Relaxed crystal structures

TlLa5Te8 (I-4), relaxed in r2SCAN:
{"group": "I-4", "cell": {"a": 9.811, "c": 9.744}, "sites": [["Tl", "2a", 0, 0, 0], ["La", "2c", 0, 0.5, 0.25], ["La", "8g", 0.131, 0.2532, 0.6289], ["Te", "8g", 0.0743, 0.1798, 0.3099], ["Te", "8g", 0.0776, 0.3325, 0.9503]]}

TlPb4CuTe5 (I-4), relaxed in r2SCAN:
{"group": "I-4", "cell": {"a": 10.492, "c": 6.654}, "sites": [["Tl", "2a", 0, 0, 0], ["Te", "2b", 0, 0, 0.5], ["Cu", "2c", 0, 0.5, 0.25], ["Pb", "8g", 0.2124, 0.4008, 0.9642], ["Te", "8g", 0.1855, 0.4014, 0.4787]]}

NaPb4CuTe5 (I-4), relaxed in r2SCAN:
{"group": "I-4", "cell": {"a": 10.406, "c": 6.575}, "sites": [["Na", "2a", 0, 0, 0], ["Te", "2b", 0, 0, 0.5], ["Cu", "2c", 0, 0.5, 0.25], ["Pb", "8g", 0.2134, 0.3987, 0.9653], ["Te", "8g", 0.1918, 0.4039, 0.4769]]}

NaCuSn4Te5 (I-4), relaxed in r2SCAN:
{"group": "I-4", "cell": {"a": 10.223, "c": 6.419}, "sites": [["Na", "2a", 0, 0, 0], ["Te", "2b", 0, 0, 0.5], ["Cu", "2c", 0, 0.5, 0.25], ["Sn", "8g", 0.2124, 0.4002, 0.9753], ["Te", "8g", 0.1938, 0.4008, 0.4852]]}

LiCuSn4Te5 (I-4), relaxed in r2SCAN:
{"group": "I-4", "cell": {"a": 10.097, "c": 6.389}, "sites": [["Li", "2a", 0, 0, 0], ["Te", "2b", 0, 0, 0.5], ["Cu", "2c", 0, 0.5, 0.25], ["Sn", "8g", 0.2127, 0.3977, 0.9722], ["Te", "8g", 0.2021, 0.4049, 0.4845]]}

NaCuGe4Te5 (I-4), relaxed in r2SCAN:
{"group": "I-4", "cell": {"a": 9.775, "c": 6.17}, "sites": [["Na", "2a", 0, 0, 0], ["Te", "2b", 0, 0, 0.5], ["Cu", "2c", 0, 0.5, 0.25], ["Ge", "8g", 0.2091, 0.4183, 0.9627], ["Te", "8g", 0.1928, 0.3927, 0.5037]]}

KCuSn4Te5 (I-4), relaxed in r2SCAN:
{"group": "I-4", "cell": {"a": 10.395, "c": 6.534}, "sites": [["K", "2a", 0, 0, 0], ["Te", "2b", 0, 0, 0.5], ["Cu", "2c", 0, 0.5, 0.25], ["Sn", "8g", 0.2107, 0.4071, 0.9728], ["Te", "8g", 0.1834, 0.3972, 0.4869]]}

KLiSn4Te5 (I-4), relaxed in PBE:
{"group": "I-4", "cell": {"a": 10.45, "c": 6.65}, "sites": [["K", "2a", 0, 0, 0], ["Te", "2b", 0, 0, 0.5], ["Li", "2c", 0, 0.5, 0.25], ["Sn", "8g", 0.2163, 0.3961, 0.9552], ["Te", "8g", 0.1864, 0.3926, 0.4998]]}

TlCuSn4Te5 (I-4), relaxed in r2SCAN:
{"group": "I-4", "cell": {"a": 10.319, "c": 6.531}, "sites": [["Tl", "2a", 0, 0, 0], ["Te", "2b", 0, 0, 0.5], ["Cu", "2c", 0, 0.5, 0.25], ["Sn", "8g", 0.21, 0.4063, 0.9725], ["Te", "8g", 0.1866, 0.3989, 0.4876]]}

Al4SiTe4 (I-4), relaxed in PBE:
{"group": "I-4", "cell": {"a": 9.48, "c": 6.026}, "sites": [["Si", "2c", 0, 0.5, 0.25], ["Al", "8g", 0.1859, 0.4048, 0.0112], ["Te", "8g", 0.1901, 0.9047, 0.244]]}

RbPb4CuTe5 (I-4), relaxed in r2SCAN:
{"group": "I-4", "cell": {"a": 10.62, "c": 6.73}, "sites": [["Rb", "2a", 0, 0, 0], ["Te", "2b", 0, 0, 0.5], ["Cu", "2c", 0, 0.5, 0.25], ["Pb", "8g", 0.2123, 0.4029, 0.9631], ["Te", "8g", 0.1784, 0.3984, 0.4798]]}
